Relaxed structures from a DFT study of interstitial H next to interstitial H in HfO2 (P21/c)

They can include metastable forms and reference structures, such as a clean host or a free molecule. Learned potentials proposed many of the starting structures, and made any amorphous part.

A periodic cell (H2Hf48O96), relaxed in HSE06:
146
Lattice="-4.2489 10.3633 -5.2169 4.2489 10.3633 5.2169 11.0918 -5.1816 -5.2374" pbc="T T T"
Hf 7.73 5.381 -8.928
O 6.171 6.519 -7.95
O 6.644 3.838 -7.731
O 6.67 9.03 -7.731
O 8.48 11.262 -7.057
O 8.477 0.865 -7.043
O 8.446 5.999 -7.003
O 3.367 6.053 -7.034
Hf 5.083 4.964 -6.755
Hf 5.086 10.147 -6.755
Hf 7.302 2.369 -6.319
Hf 2.192 7.557 -6.312
Hf 7.281 7.559 -6.288
O 9.023 -1.718 -6.036
O 9.029 3.438 -6.04
O 3.909 3.465 -6.029
O -1.203 8.649 -6.022
O 3.908 8.642 -6.03
O 8.94 8.76 -5.961
O 10.839 -3.926 -5.351
O 10.85 1.257 -5.354
O 10.833 6.455 -5.377
O 10.85 11.629 -5.354
O 5.738 1.258 -5.342
O 0.623 6.438 -5.338
O 5.731 6.438 -5.336
O 0.629 11.626 -5.346
O 5.74 11.618 -5.343
O 6.221 3.927 -5.119
O 1.106 9.107 -5.114
O 6.203 9.103 -5.111
O -2.177 12.038 -4.462
O 8.046 1.718 -4.427
O 2.928 6.902 -4.419
O 8.046 6.904 -4.425
O 2.943 12.08 -4.432
O 8.05 12.077 -4.433
Hf -0.465 13.162 -4.153
Hf 9.771 -2.375 -4.15
Hf 4.653 2.808 -4.142
Hf 9.763 2.804 -4.146
Hf -0.458 7.983 -4.137
Hf 4.646 7.984 -4.133
Hf 9.76 8.009 -4.147
Hf 4.653 13.171 -4.143
Hf 9.76 13.168 -4.148
Hf 6.875 0.213 -3.705
Hf 11.987 0.236 -3.729
Hf 1.757 5.393 -3.7
Hf 6.872 5.395 -3.702
Hf 11.98 5.406 -3.717
Hf 1.778 10.571 -3.711
Hf 6.873 10.577 -3.703
Hf 11.986 10.578 -3.715
Hf 6.873 15.764 -3.707
O 8.596 -0.872 -3.423
O 3.478 4.313 -3.418
O 8.59 4.311 -3.429
O -1.639 9.484 -3.404
O 3.488 9.486 -3.412
O 8.577 9.485 -3.389
O 3.471 14.671 -3.419
O 8.588 14.673 -3.423
O 5.31 1.334 -2.735
O 10.41 1.341 -2.735
O 0.189 6.506 -2.728
O 5.303 6.513 -2.725
O 10.416 6.521 -2.744
O 0.252 11.642 -2.744
O 5.311 11.698 -2.733
O 10.417 11.693 -2.741
O 5.306 16.878 -2.731
O 5.786 -1.335 -2.506
O 0.67 3.846 -2.505
O 5.788 3.848 -2.508
O 10.9 3.853 -2.515
O 0.678 9.009 -2.503
O 5.793 9.025 -2.501
O 10.899 9.032 -2.513
H -1.67 13.24 -2.518
O 0.658 14.203 -2.498
O 5.785 14.212 -2.507
H -1.467 12.531 -2.433
O 2.505 0.872 -1.828
O 7.617 0.867 -1.817
O 2.497 6.045 -1.803
O 7.615 6.052 -1.817
O 12.724 6.058 -1.829
O 2.527 11.238 -1.812
O 7.616 11.241 -1.815
O 2.5 16.415 -1.81
Hf 4.221 -0.212 -1.534
Hf -0.893 4.965 -1.526
Hf 4.218 4.962 -1.525
Hf 9.335 4.971 -1.539
Hf -0.886 10.115 -1.518
Hf 4.23 10.148 -1.528
Hf 9.329 10.147 -1.529
Hf 4.218 15.33 -1.533
Hf -0.895 15.373 -1.526
Hf 1.321 2.366 -1.099
Hf 6.445 2.377 -1.099
Hf 11.547 2.381 -1.102
Hf 1.333 7.557 -1.092
Hf 6.438 7.554 -1.089
Hf 11.553 7.56 -1.101
Hf 1.333 12.732 -1.102
Hf 6.44 12.742 -1.095
Hf 1.332 17.93 -1.089
O 3.046 3.447 -0.819
O 8.164 3.462 -0.817
O 13.266 3.469 -0.817
O 3.051 8.643 -0.813
O 8.154 8.643 -0.803
O 3.043 13.827 -0.808
O 4.867 6.439 -0.113
O 9.988 6.44 -0.128
O 4.876 11.622 -0.118
O 0.246 3.924 0.111
O 5.362 3.925 0.102
O 10.468 3.929 0.1
O 0.234 9.119 0.108
O 5.356 9.107 0.109
O 10.468 9.107 0.101
O 0.23 14.295 0.105
O 5.352 14.29 0.105
O 0.239 19.469 0.115
O 7.182 6.895 0.796
O 12.297 6.903 0.787
O 2.041 6.959 0.807
O 2.06 12.088 0.793
O 7.186 12.085 0.791
O 2.068 17.265 0.799
Hf 3.782 7.998 1.082
Hf 8.898 7.986 1.076
Hf 3.784 13.17 1.078
Hf 6 5.395 1.519
Hf 6.009 10.581 1.515
O 2.672 4.459 1.71
O 2.612 9.51 1.801
O 7.725 9.49 1.799
O 2.607 14.67 1.804
O 4.449 6.535 2.5
O 4.438 11.7 2.491
O 4.919 9.039 2.72
Hf 3.348 10.151 3.693

A periodic cell (H2Hf48O96, charge +1, net moment 1 μB), relaxed in HSE06:
146
Lattice="-4.2489 10.3633 -5.2169 4.2489 10.3633 5.2169 11.0918 -5.1816 -5.2374" pbc="T T T"
Hf 7.679 5.323 -8.896
O 6.13 6.489 -7.937
O 6.657 3.852 -7.741
O 6.64 8.983 -7.727
O 8.465 0.854 -7.033
O 3.343 6.034 -7.024
O 8.466 6.088 -7.034
O 8.466 11.178 -6.987
Hf 5.034 4.929 -6.752
Hf 5.079 10.144 -6.761
H 9.465 7.744 -6.667
Hf 7.303 2.371 -6.31
Hf 7.132 7.496 -6.294
Hf 2.184 7.561 -6.314
O 9.077 8.482 -6.165
O 9.027 3.461 -6.063
O 9.04 -1.739 -6.044
O 3.896 3.43 -6.032
O -1.189 8.643 -6.022
O 3.926 8.621 -6.036
O 10.914 -3.934 -5.33
O 5.735 1.244 -5.347
O 10.848 1.258 -5.349
O 0.614 6.45 -5.335
O 5.679 6.398 -5.326
O 10.818 6.452 -5.349
O 0.63 11.627 -5.336
O 5.743 11.588 -5.335
O 10.863 11.636 -5.349
O 6.215 3.913 -5.14
O 1.111 9.116 -5.111
O 6.229 9.075 -5.118
O 8.046 1.727 -4.432
O 2.917 6.916 -4.413
O 8.016 6.919 -4.434
O 2.936 12.076 -4.431
O 8.035 12.089 -4.421
O -2.238 12.263 -4.265
Hf 9.749 -2.38 -4.16
Hf 9.769 2.805 -4.155
Hf 9.746 13.153 -4.161
Hf -0.269 13.312 -4.194
Hf 4.645 2.802 -4.138
Hf 9.775 7.947 -4.085
Hf -0.453 7.991 -4.138
Hf 4.623 7.993 -4.117
Hf 4.643 13.166 -4.144
H -2.58 13.031 -3.768
Hf 6.872 0.205 -3.716
Hf 11.989 0.219 -3.7
Hf 1.762 5.401 -3.702
Hf 6.87 5.375 -3.697
Hf 11.996 5.384 -3.708
Hf 1.749 10.597 -3.697
Hf 6.862 10.573 -3.704
Hf 11.981 10.58 -3.716
Hf 6.854 15.751 -3.705
O 8.608 9.501 -3.492
O -1.633 9.561 -3.453
O 8.603 -0.869 -3.448
O 3.474 4.315 -3.421
O 8.605 4.322 -3.445
O 3.464 9.498 -3.414
O 3.486 14.674 -3.43
O 8.587 14.667 -3.429
O 5.306 1.328 -2.738
O 10.429 1.33 -2.732
O 0.189 6.518 -2.721
O 5.311 6.52 -2.729
O 10.425 6.51 -2.725
O 0.194 11.748 -2.709
O 5.299 11.697 -2.725
O 10.418 11.701 -2.74
O 5.3 16.884 -2.733
O 5.793 3.84 -2.551
O 5.791 -1.334 -2.509
O 10.907 3.842 -2.518
O 0.67 3.853 -2.504
O 0.653 9.034 -2.501
O 5.78 9.035 -2.508
O 10.898 9.018 -2.51
O 0.729 14.243 -2.478
O 5.787 14.208 -2.504
O 7.627 0.837 -1.836
O 7.619 6.034 -1.818
O 12.732 6.041 -1.814
O 2.5 6.052 -1.804
O 2.499 11.237 -1.805
O 7.608 11.219 -1.82
O 2.493 16.427 -1.817
O 2.484 0.865 -1.738
Hf -0.835 15.419 -1.563
Hf 4.233 -0.205 -1.523
Hf 9.333 4.948 -1.533
Hf -0.903 4.979 -1.525
Hf 4.237 4.984 -1.524
Hf -0.892 10.153 -1.53
Hf 4.217 10.154 -1.526
Hf 9.333 10.154 -1.544
Hf 4.209 15.338 -1.545
Hf 1.321 2.417 -1.137
Hf 6.458 2.364 -1.127
Hf 11.54 2.373 -1.093
Hf 11.554 7.55 -1.088
Hf 1.326 7.554 -1.087
Hf 6.45 7.557 -1.102
Hf 1.336 12.74 -1.085
Hf 6.418 12.73 -1.092
Hf 1.354 17.934 -1.086
O 8.219 3.401 -0.855
O 13.278 3.44 -0.838
O 3.079 3.451 -0.811
O 3.035 8.649 -0.804
O 8.174 8.64 -0.837
O 3.038 13.833 -0.803
O 9.987 6.426 -0.122
O 4.874 6.486 -0.132
O 4.856 11.627 -0.112
O 5.569 3.924 -0.003
O 0.26 3.92 0.117
O 10.482 3.913 0.101
O 0.24 9.116 0.107
O 5.356 9.129 0.104
O 10.474 9.098 0.095
O 0.169 14.301 0.105
O 5.348 14.294 0.104
O 0.23 19.464 0.115
O 2.067 6.901 0.819
O 7.175 6.929 0.787
O 12.299 6.89 0.792
O 2.048 12.098 0.809
O 7.164 12.086 0.815
O 2.062 17.288 0.821
Hf 3.792 7.995 1.067
Hf 8.891 7.989 1.072
Hf 3.781 13.176 1.073
Hf 5.988 5.395 1.486
Hf 6.006 10.575 1.528
O 2.625 9.508 1.801
O 7.728 9.509 1.805
O 2.607 14.685 1.801
O 2.55 4.252 1.859
O 4.408 6.521 2.505
O 4.442 11.71 2.499
O 4.925 9.028 2.719
Hf 3.36 10.146 3.696

A periodic cell (H2Hf48O96, charge -2), relaxed in HSE06:
146
Lattice="-4.2489 10.3633 -5.2169 4.2489 10.3633 5.2169 11.0918 -5.1816 -5.2374" pbc="T T T"
Hf 7.734 5.409 -8.92
O 6.172 6.528 -7.956
O 6.66 3.868 -7.725
O 6.653 9.042 -7.72
O 8.523 11.277 -7.136
O 8.5 0.873 -7.045
O 3.373 6.068 -7.045
O 8.48 6.084 -7.03
Hf 5.081 4.966 -6.765
Hf 5.085 10.162 -6.744
Hf 7.329 2.387 -6.339
Hf 2.183 7.57 -6.327
Hf 7.295 7.587 -6.298
O 9.075 -1.761 -6.068
O 3.915 3.439 -6.062
O 9.033 3.482 -6.022
O 3.895 8.669 -6.031
O 9.003 8.684 -6.008
O -1.244 8.697 -5.921
O 5.821 1.337 -5.369
O 10.851 1.251 -5.354
O 5.734 6.458 -5.355
O 10.905 11.625 -5.376
O 10.868 -3.932 -5.349
O 10.845 6.448 -5.345
O 0.618 6.461 -5.341
O 0.623 11.625 -5.335
O 5.765 11.66 -5.317
O 6.213 3.949 -5.129
O 1.099 9.111 -5.111
O 6.203 9.153 -5.103
O 8.263 11.884 -4.629
O 2.941 6.896 -4.451
O 8.072 1.71 -4.432
O 8.034 6.918 -4.409
O -2.166 12.075 -4.423
O 2.936 12.076 -4.423
Hf 9.753 -2.37 -4.152
Hf 4.642 2.791 -4.16
Hf 9.772 13.163 -4.162
Hf 9.764 2.803 -4.144
Hf -0.469 7.998 -4.111
Hf 4.664 8.018 -4.142
Hf 9.738 8.035 -4.109
Hf -0.455 13.174 -4.139
Hf 4.69 13.157 -4.107
Hf 6.831 0.202 -3.737
Hf 11.988 0.214 -3.727
Hf 1.768 5.402 -3.723
Hf 6.871 5.388 -3.717
Hf 11.98 5.402 -3.721
Hf 1.763 10.584 -3.692
Hf 11.976 10.576 -3.707
Hf 6.851 15.78 -3.711
Hf 6.922 10.71 -3.608
O 8.59 -0.875 -3.416
O 3.482 4.312 -3.439
O 8.594 4.307 -3.431
O -1.656 9.492 -3.372
O 3.431 9.456 -3.4
O 8.589 9.509 -3.366
O 8.581 14.649 -3.427
O 3.453 14.669 -3.423
H 6.984 12.634 -3.082
O 5.304 6.506 -2.752
O 5.283 1.334 -2.737
O 10.426 1.33 -2.73
O 0.202 6.507 -2.727
O 10.408 6.512 -2.741
O 5.095 11.63 -2.684
O 0.178 11.706 -2.727
O 10.428 11.708 -2.735
O 5.316 16.947 -2.741
O 5.764 -1.28 -2.515
O 0.683 3.844 -2.508
O 5.783 3.831 -2.516
O 10.9 3.844 -2.513
O 0.655 9.028 -2.494
O 5.76 9.01 -2.499
O 10.922 9.025 -2.519
O 0.665 14.217 -2.495
O 5.705 14.3 -2.486
O 12.742 6.038 -1.855
O 2.509 0.907 -1.818
O 7.615 0.88 -1.836
O 7.573 5.968 -1.811
O 2.509 6.052 -1.834
O 2.448 11.203 -1.781
O 2.503 16.458 -1.835
O 7.523 11.026 -1.621
Hf 4.195 -0.224 -1.517
Hf -0.889 4.953 -1.536
Hf 4.224 4.96 -1.546
Hf 9.334 4.956 -1.523
Hf 4.213 10.141 -1.509
Hf -0.893 10.165 -1.51
Hf -0.893 15.341 -1.528
Hf 4.199 15.357 -1.527
Hf 9.33 10.111 -1.4
Hf 6.448 12.727 -1.195
Hf 1.322 2.379 -1.087
Hf 6.451 2.369 -1.094
Hf 11.577 2.357 -1.108
Hf 1.326 7.548 -1.095
Hf 6.443 7.53 -1.124
Hf 11.561 7.54 -1.122
Hf 1.316 12.743 -1.08
Hf 1.336 17.938 -1.09
O 8.261 8.422 -0.945
O 8.175 3.444 -0.797
O 3.038 3.477 -0.805
O 13.264 3.487 -0.817
O 3.028 8.623 -0.801
O 3.027 13.842 -0.807
O 4.864 6.429 -0.142
O 10.011 6.407 -0.128
O 4.856 11.622 -0.106
O 0.251 3.92 0.113
O 5.354 3.926 0.099
O 10.493 3.912 0.112
O 10.701 9.023 0.063
O 0.246 9.105 0.113
O 5.356 9.097 0.11
O 0.228 14.294 0.118
O 5.348 14.301 0.096
O 0.237 19.47 0.129
H 8.863 10.035 0.532
O 2.079 6.876 0.768
O 7.181 6.902 0.763
O 12.343 6.854 0.765
O 2.068 12.093 0.802
O 7.182 12.077 0.802
O 2.081 17.256 0.811
Hf 8.872 8.113 1.019
Hf 3.784 7.984 1.077
Hf 3.804 13.169 1.064
Hf 6.022 5.415 1.495
Hf 6.005 10.588 1.522
O 2.601 4.286 1.81
O 2.599 9.481 1.789
O 2.619 14.677 1.796
O 7.507 9.295 2.001
O 4.443 6.514 2.47
O 4.44 11.697 2.495
O 4.872 9.027 2.736
Hf 3.351 10.15 3.693

A periodic cell (H2Hf48O96, charge -1, net moment 1 μB), relaxed in HSE06:
146
Lattice="-4.2489 10.3633 -5.2169 4.2489 10.3633 5.2169 11.0918 -5.1816 -5.2374" pbc="T T T"
Hf 7.737 5.392 -8.903
O 6.13 6.507 -7.955
H 8.558 7.776 -7.958
O 6.632 3.817 -7.734
O 6.595 9.082 -7.725
O 8.48 11.252 -7.055
O 8.473 0.847 -7.042
O 3.361 6.046 -7.03
O 8.383 5.858 -6.921
Hf 5.097 4.973 -6.752
Hf 5.069 10.155 -6.747
Hf 7.312 2.365 -6.323
Hf 2.188 7.553 -6.309
Hf 7.328 7.574 -6.34
O 9.063 3.382 -6.053
O 9.026 -1.719 -6.03
O 3.908 3.471 -6.027
O 3.895 8.644 -6.028
O -1.208 8.653 -6.018
O 8.96 8.776 -5.927
O 10.856 1.241 -5.35
O 10.833 6.453 -5.359
O 10.852 11.616 -5.362
O 10.843 -3.918 -5.346
O 5.738 1.259 -5.344
O 0.621 6.434 -5.336
O 5.724 6.435 -5.337
O 0.645 11.613 -5.343
O 5.739 11.628 -5.345
O 6.229 3.922 -5.121
O 1.104 9.099 -5.11
O 6.198 9.113 -5.112
O -2.117 11.95 -4.528
O 8.042 1.719 -4.423
O 2.928 6.9 -4.418
O 8.052 6.914 -4.424
O 2.947 12.083 -4.427
O 8.051 12.073 -4.437
Hf 9.774 -2.37 -4.136
Hf 4.655 2.813 -4.145
Hf 9.765 2.8 -4.148
Hf -0.459 7.987 -4.131
Hf 4.66 7.979 -4.145
Hf 9.759 8.009 -4.14
Hf -0.486 13.152 -4.115
Hf 4.654 13.173 -4.146
Hf 9.764 13.165 -4.149
Hf 6.865 0.217 -3.704
Hf 11.998 0.228 -3.723
Hf 1.756 5.394 -3.696
Hf 6.878 5.409 -3.722
Hf 11.981 5.405 -3.715
Hf 1.774 10.572 -3.708
Hf 6.873 10.574 -3.708
Hf 11.986 10.572 -3.722
Hf 6.877 15.761 -3.704
O 8.564 -0.876 -3.426
O 3.473 4.309 -3.413
O 8.597 4.315 -3.439
O -1.638 9.475 -3.399
O 3.491 9.486 -3.417
O 8.575 9.485 -3.378
O 3.482 14.68 -3.424
O 8.583 14.666 -3.426
O 5.297 1.339 -2.736
O 10.409 1.354 -2.733
O 0.186 6.505 -2.726
O 5.306 6.513 -2.727
O 10.422 6.519 -2.734
O 0.248 11.644 -2.729
O 5.314 11.697 -2.736
O 10.419 11.682 -2.746
O 5.306 16.879 -2.731
O 5.777 -1.334 -2.502
O 0.67 3.844 -2.504
O 5.785 3.85 -2.511
O 10.906 3.858 -2.512
O 0.682 9.009 -2.505
O 5.795 9.025 -2.502
O 10.9 9.028 -2.51
H -1.722 12.951 -2.5
O 0.711 14.22 -2.5
O 5.786 14.211 -2.507
O 2.517 0.878 -1.86
O 7.601 0.877 -1.821
O 2.495 6.048 -1.799
O 7.619 6.054 -1.825
O 12.73 6.06 -1.824
O 2.528 11.239 -1.812
O 7.618 11.243 -1.816
O 2.508 16.423 -1.812
Hf -0.894 15.335 -1.552
Hf 4.219 -0.211 -1.53
Hf -0.89 4.958 -1.523
Hf 4.213 4.954 -1.516
Hf 9.335 4.969 -1.542
Hf -0.906 10.135 -1.515
Hf 4.226 10.146 -1.534
Hf 9.329 10.146 -1.528
Hf 4.214 15.328 -1.534
Hf 1.332 2.354 -1.098
Hf 6.432 2.385 -1.093
Hf 11.551 2.377 -1.107
Hf 6.436 7.55 -1.094
Hf 1.326 7.563 -1.09
Hf 11.556 7.558 -1.095
Hf 1.318 12.733 -1.102
Hf 6.445 12.743 -1.097
Hf 1.328 17.925 -1.089
O 3.039 3.45 -0.814
O 8.163 3.463 -0.82
O 13.272 3.466 -0.821
O 3.05 8.644 -0.815
O 8.15 8.644 -0.803
O 3.046 13.823 -0.811
O 4.862 6.441 -0.117
O 9.986 6.438 -0.127
O 4.879 11.621 -0.122
O 0.259 3.91 0.121
O 5.368 3.928 0.099
O 10.471 3.929 0.098
O 0.235 9.122 0.112
O 5.354 9.104 0.106
O 10.461 9.105 0.101
O 0.249 14.281 0.108
O 5.354 14.288 0.106
O 0.239 19.474 0.124
O 7.183 6.892 0.789
O 12.294 6.904 0.79
O 2.028 6.982 0.815
O 2.065 12.083 0.792
O 7.19 12.083 0.782
O 2.068 17.261 0.8
Hf 3.779 7.998 1.085
Hf 8.895 7.983 1.076
Hf 3.785 13.168 1.074
Hf 5.994 5.39 1.514
Hf 6.011 10.58 1.507
O 2.709 4.505 1.683
O 2.618 9.516 1.804
O 7.722 9.483 1.795
O 2.611 14.666 1.803
O 4.46 6.546 2.496
O 4.44 11.698 2.489
O 4.921 9.044 2.725
Hf 3.355 10.155 3.701

A periodic cell (H2Hf48O96, charge +2), relaxed in HSE06:
146
Lattice="-4.2489 10.3633 -5.2169 4.2489 10.3633 5.2169 11.0918 -5.1816 -5.2374" pbc="T T T"
Hf 7.667 5.307 -8.89
O 6.13 6.49 -7.936
O 6.653 3.849 -7.734
O 6.664 8.985 -7.74
O 8.466 0.856 -7.036
O 3.342 6.031 -7.023
O 8.468 6.088 -7.036
O 8.481 11.17 -7.009
Hf 5.085 10.145 -6.764
Hf 5.031 4.928 -6.747
H 9.469 7.722 -6.658
Hf 7.299 2.367 -6.307
Hf 7.135 7.496 -6.298
Hf 2.19 7.565 -6.317
O 9.086 8.483 -6.189
O 9.022 3.459 -6.057
O 9.045 -1.737 -6.044
O 3.899 3.426 -6.03
O -1.19 8.645 -6.024
O 3.93 8.625 -6.041
O 10.825 6.451 -5.358
O 10.866 11.634 -5.357
O 10.914 -3.936 -5.331
O 5.733 1.244 -5.343
O 10.854 1.252 -5.347
O 5.681 6.402 -5.324
O 0.619 6.453 -5.335
O 0.613 11.646 -5.33
O 5.734 11.6 -5.341
O 6.213 3.913 -5.124
O 1.111 9.127 -5.117
O 6.232 9.082 -5.129
O 8.048 1.724 -4.429
O 2.917 6.923 -4.412
O 8.021 6.917 -4.44
O 2.914 12.103 -4.417
O 8.035 12.082 -4.434
O -2.241 12.244 -4.268
Hf 9.748 -2.381 -4.161
Hf 9.769 2.805 -4.152
Hf 9.741 13.148 -4.161
Hf -0.291 13.231 -4.16
Hf 4.646 2.797 -4.136
Hf 9.779 7.948 -4.092
Hf -0.455 7.994 -4.139
Hf 4.627 7.992 -4.123
Hf 4.654 13.162 -4.141
H -2.625 13.006 -3.8
Hf 6.874 0.209 -3.715
Hf 11.994 0.222 -3.717
Hf 1.758 5.407 -3.707
Hf 6.874 5.381 -3.695
Hf 11.998 5.383 -3.712
Hf 1.76 10.582 -3.694
Hf 6.865 10.57 -3.709
Hf 11.984 10.581 -3.718
Hf 6.859 15.751 -3.71
O 8.61 9.498 -3.498
O 8.607 -0.864 -3.44
O 3.478 4.32 -3.428
O 8.599 4.316 -3.435
O 3.472 9.508 -3.423
O -1.636 9.557 -3.45
O 3.503 14.696 -3.435
O 8.587 14.664 -3.43
O 5.313 1.332 -2.728
O 10.439 1.325 -2.738
O 0.189 6.523 -2.722
O 5.306 6.52 -2.727
O 10.424 6.51 -2.731
O 0.18 11.742 -2.718
O 5.297 11.694 -2.728
O 10.418 11.699 -2.743
O 5.305 16.887 -2.735
O 5.797 -1.33 -2.513
O 5.788 3.844 -2.514
O 10.904 3.841 -2.519
O 0.67 3.854 -2.51
O 0.654 9.039 -2.504
O 5.781 9.033 -2.513
O 10.901 9.017 -2.519
O 0.715 14.237 -2.522
O 5.789 14.203 -2.507
O 7.622 0.856 -1.819
O 2.495 6.048 -1.807
O 7.616 6.043 -1.813
O 12.733 6.042 -1.82
O 2.487 11.227 -1.801
O 7.61 11.218 -1.828
O 2.506 16.426 -1.812
O 2.484 0.866 -1.743
Hf 9.336 10.154 -1.551
Hf -0.822 15.42 -1.568
Hf 4.229 -0.206 -1.532
Hf -0.904 4.981 -1.529
Hf 4.22 4.983 -1.547
Hf 9.336 4.957 -1.534
Hf -0.901 10.142 -1.524
Hf 4.22 10.155 -1.527
Hf 4.234 15.34 -1.532
Hf 1.314 2.416 -1.15
Hf 6.466 2.372 -1.118
Hf 11.548 2.37 -1.102
Hf 1.325 7.559 -1.089
Hf 6.448 7.567 -1.106
Hf 11.56 7.551 -1.096
Hf 1.346 12.744 -1.08
Hf 6.425 12.725 -1.093
Hf 1.353 17.942 -1.081
O 3.072 3.447 -0.801
O 8.177 3.441 -0.829
O 13.278 3.438 -0.843
O 3.045 8.64 -0.813
O 8.176 8.642 -0.839
O 3.043 13.835 -0.814
O 9.992 6.432 -0.126
O 4.881 6.451 -0.118
O 4.859 11.623 -0.115
O 0.269 3.914 0.117
O 10.474 3.911 0.094
O 5.413 3.962 0.083
O 0.239 9.112 0.105
O 5.36 9.12 0.102
O 10.483 9.105 0.09
O 0.18 14.3 0.09
O 5.351 14.296 0.101
O 0.228 19.457 0.115
O 2.072 6.904 0.815
O 7.194 6.938 0.789
O 12.3 6.892 0.789
O 2.049 12.101 0.803
O 7.166 12.085 0.814
O 2.064 17.29 0.819
Hf 3.794 7.997 1.065
Hf 8.917 8.002 1.069
Hf 3.783 13.176 1.071
Hf 6.063 5.436 1.505
Hf 6.007 10.573 1.526
O 2.626 4.276 1.796
O 2.627 9.508 1.794
O 7.733 9.509 1.803
O 2.61 14.686 1.796
O 4.441 6.515 2.492
O 4.441 11.711 2.494
O 4.925 9.028 2.718
Hf 3.358 10.146 3.693

A periodic cell (H2Hf48O96), relaxed in HSE06:
146
Lattice="-4.2489 10.3633 -5.2169 4.2489 10.3633 5.2169 11.0918 -5.1816 -5.2374" pbc="T T T"
Hf 7.688 5.332 -8.902
O 6.132 6.488 -7.939
O 6.66 3.854 -7.745
O 6.623 8.982 -7.721
O 8.465 0.854 -7.036
O 3.348 6.038 -7.027
O 8.467 6.09 -7.037
O 8.46 11.181 -6.984
Hf 5.038 4.929 -6.755
Hf 5.076 10.14 -6.762
H 9.459 7.764 -6.672
Hf 7.305 2.373 -6.312
Hf 7.133 7.496 -6.292
Hf 2.181 7.558 -6.312
O 9.03 3.463 -6.069
O 9.071 8.486 -6.149
O 9.038 -1.739 -6.047
O 3.893 3.44 -6.027
O -1.185 8.637 -6.025
O 3.925 8.619 -6.032
O 5.739 1.245 -5.352
O 10.845 1.261 -5.353
O 10.905 -3.939 -5.332
O 0.613 6.45 -5.338
O 5.679 6.396 -5.327
O 10.813 6.454 -5.347
O 0.636 11.617 -5.338
O 5.754 11.578 -5.337
O 10.862 11.633 -5.35
O 6.216 3.913 -5.146
O 1.113 9.111 -5.108
O 6.229 9.07 -5.112
O 8.048 1.728 -4.436
O 2.92 6.91 -4.412
O 8.015 6.919 -4.433
O 2.955 12.052 -4.445
O 8.039 12.09 -4.421
O -2.242 12.262 -4.273
Hf 9.752 -2.381 -4.162
Hf 9.77 2.807 -4.158
Hf 9.751 13.154 -4.165
Hf -0.261 13.376 -4.244
Hf 4.64 2.817 -4.128
Hf 9.772 7.948 -4.085
Hf -0.449 7.985 -4.139
Hf 4.625 7.992 -4.109
Hf 4.636 13.171 -4.15
Hf 6.87 0.202 -3.721
Hf 11.986 0.217 -3.696
Hf 1.777 5.392 -3.692
Hf 6.863 5.371 -3.692
Hf 11.997 5.388 -3.71
Hf 1.743 10.607 -3.699
Hf 6.862 10.576 -3.705
Hf 11.979 10.58 -3.721
H -2.539 13.038 -3.75
Hf 6.853 15.75 -3.704
O 8.601 -0.874 -3.456
O 8.611 4.324 -3.453
O 8.608 9.503 -3.489
O -1.631 9.558 -3.457
O 3.466 4.303 -3.406
O 3.46 9.489 -3.407
O 3.478 14.661 -3.431
O 8.588 14.665 -3.429
O 5.301 1.325 -2.748
O 10.424 1.33 -2.735
O 0.19 6.514 -2.721
O 5.325 6.529 -2.727
O 10.43 6.513 -2.726
O 0.202 11.746 -2.705
O 5.303 11.703 -2.728
O 10.42 11.704 -2.744
O 5.3 16.884 -2.734
O 5.803 3.844 -2.563
O 5.791 -1.336 -2.507
O 10.913 3.842 -2.521
O 0.665 3.851 -2.503
O 0.653 9.029 -2.502
O 5.782 9.047 -2.508
O 10.898 9.021 -2.51
O 0.737 14.243 -2.466
O 5.789 14.214 -2.504
O 7.633 0.825 -1.853
O 7.637 6.034 -1.825
O 12.732 6.043 -1.813
O 2.5 6.053 -1.79
O 7.612 11.229 -1.822
O 2.512 11.251 -1.814
O 2.479 16.427 -1.824
O 2.477 0.848 -1.737
Hf 4.188 15.34 -1.558
Hf -0.833 15.417 -1.585
Hf 4.235 -0.205 -1.52
Hf 9.336 4.94 -1.535
Hf -0.902 4.978 -1.527
Hf -0.885 10.161 -1.538
Hf 4.218 10.159 -1.527
Hf 9.336 10.16 -1.543
Hf 4.251 4.989 -1.448
Hf 1.323 2.413 -1.134
Hf 6.457 2.352 -1.137
Hf 11.539 2.37 -1.094
Hf 11.552 7.55 -1.087
Hf 1.328 7.551 -1.085
Hf 6.461 7.556 -1.111
Hf 1.327 12.739 -1.094
Hf 6.416 12.738 -1.093
Hf 1.355 17.93 -1.093
O 8.257 3.371 -0.877
O 3.082 3.411 -0.842
O 13.279 3.441 -0.84
O 3.026 8.663 -0.798
O 8.181 8.651 -0.837
O 3.034 13.837 -0.8
O 9.99 6.423 -0.123
O 4.891 6.56 -0.143
O 4.853 11.641 -0.116
O 5.686 3.904 -0.039
O 0.255 3.923 0.112
O 10.494 3.914 0.104
O 0.239 9.122 0.106
O 10.476 9.095 0.094
O 5.356 9.153 0.102
O 0.166 14.302 0.104
O 5.347 14.297 0.105
O 0.233 19.467 0.113
O 2.065 6.901 0.826
O 7.178 6.926 0.777
O 12.302 6.888 0.79
O 2.047 12.097 0.806
O 7.165 12.086 0.811
O 2.061 17.287 0.821
Hf 3.797 8.001 1.064
Hf 8.878 7.983 1.071
Hf 3.781 13.179 1.069
Hf 5.93 5.374 1.453
Hf 6.008 10.579 1.526
O 2.624 9.514 1.801
O 7.728 9.51 1.803
O 2.604 14.685 1.8
O 2.49 4.203 1.896
O 4.387 6.541 2.516
O 4.44 11.711 2.496
O 4.927 9.031 2.716
Hf 3.361 10.145 3.693
